Relaxed point defects in PdGe64 (R-3m)

Each is one defect in a periodic cell, named by the atoms that it adds and removes. Nearby atoms may have rearranged, and its site needn't be the most stable one. Unless it was free, the lattice is the bulk crystal's, which may come from another functional.

One interstitial P atom (Ge64PPd), relaxed in r2SCAN with the lattice free:
66
Lattice="8.0618 4.644 6.5738 -8.1988 4.7273 6.6841 0.0025 -9.2875 6.5703" pbc="T T T"
Ge -0.012 -2.316 2.936
Ge -2.047 1.195 2.904
Ge 2.02 1.174 2.915
Ge -0.022 0.028 3.723
Ge 5.712 2.439 6.025
Ge -0.007 -6.919 6.193
Ge -2.053 -3.46 6.197
Ge 2.049 -3.396 6.202
Ge -0.119 0.075 6.192
Ge -2.158 3.532 6.217
Ge 1.795 3.625 6.214
Ge -4.038 0.089 6.304
Ge -6.217 3.571 6.284
Ge 0.006 -4.56 7.032
Ge -2.061 -1.128 7.051
Ge -4.17 2.395 7.091
Ge -0.154 2.39 7.068
Ge 1.771 -1.104 7.155
Ge 3.638 2.558 7.334
P 3.592 0.244 7.464
Ge 6.003 -1.115 9.367
Ge -2.063 5.85 9.394
Ge -4.099 -4.59 9.528
Ge -0.052 -4.615 9.51
Ge 4.001 -4.621 9.478
Ge -2.092 -1.135 9.527
Ge -4.137 2.339 9.53
Ge -0.074 2.372 9.546
Ge 1.966 5.888 9.531
Ge 1.87 -1.165 9.606
Ge -6.154 -1.082 9.582
Ge 3.928 2.485 9.736
Ge -4.085 4.688 10.155
Ge -2.078 -5.771 10.318
Ge 1.981 -5.778 10.316
Ge 3.991 -2.279 10.271
Ge 5.989 1.202 10.291
Ge -0.047 4.714 10.344
Ge -4.129 -2.253 10.371
Ge -0.107 -2.31 10.414
Ge -2.094 1.194 10.351
Ge 1.923 1.192 10.422
Ge -6.17 1.258 10.412
Ge 3.991 4.796 10.446
Ge -3.222 4.811 12.377
Ge -0.065 -2.272 12.846
Ge 4.025 -2.301 12.754
Ge -4.132 -2.225 12.842
Ge -2.058 1.108 12.821
Ge 0.175 4.638 12.824
Ge 1.949 1.17 12.884
Ge 6.023 -3.463 13.589
Ge -2.087 -3.419 13.555
Ge 1.965 -3.378 13.623
Ge 4 0.017 13.629
Ge -1.745 3.374 13.597
Ge -6.165 -3.37 13.685
Ge -0.076 0.008 13.717
Ge -4.146 0.109 13.69
Ge 2.101 3.495 13.695
Ge -0.144 6.915 13.739
Ge -0.14 0.085 16.207
Ge -2.23 -1.164 16.915
Ge 1.924 -1.077 16.946
Ge -0.164 2.458 16.96
Pd -0.852 -0.317 18.927
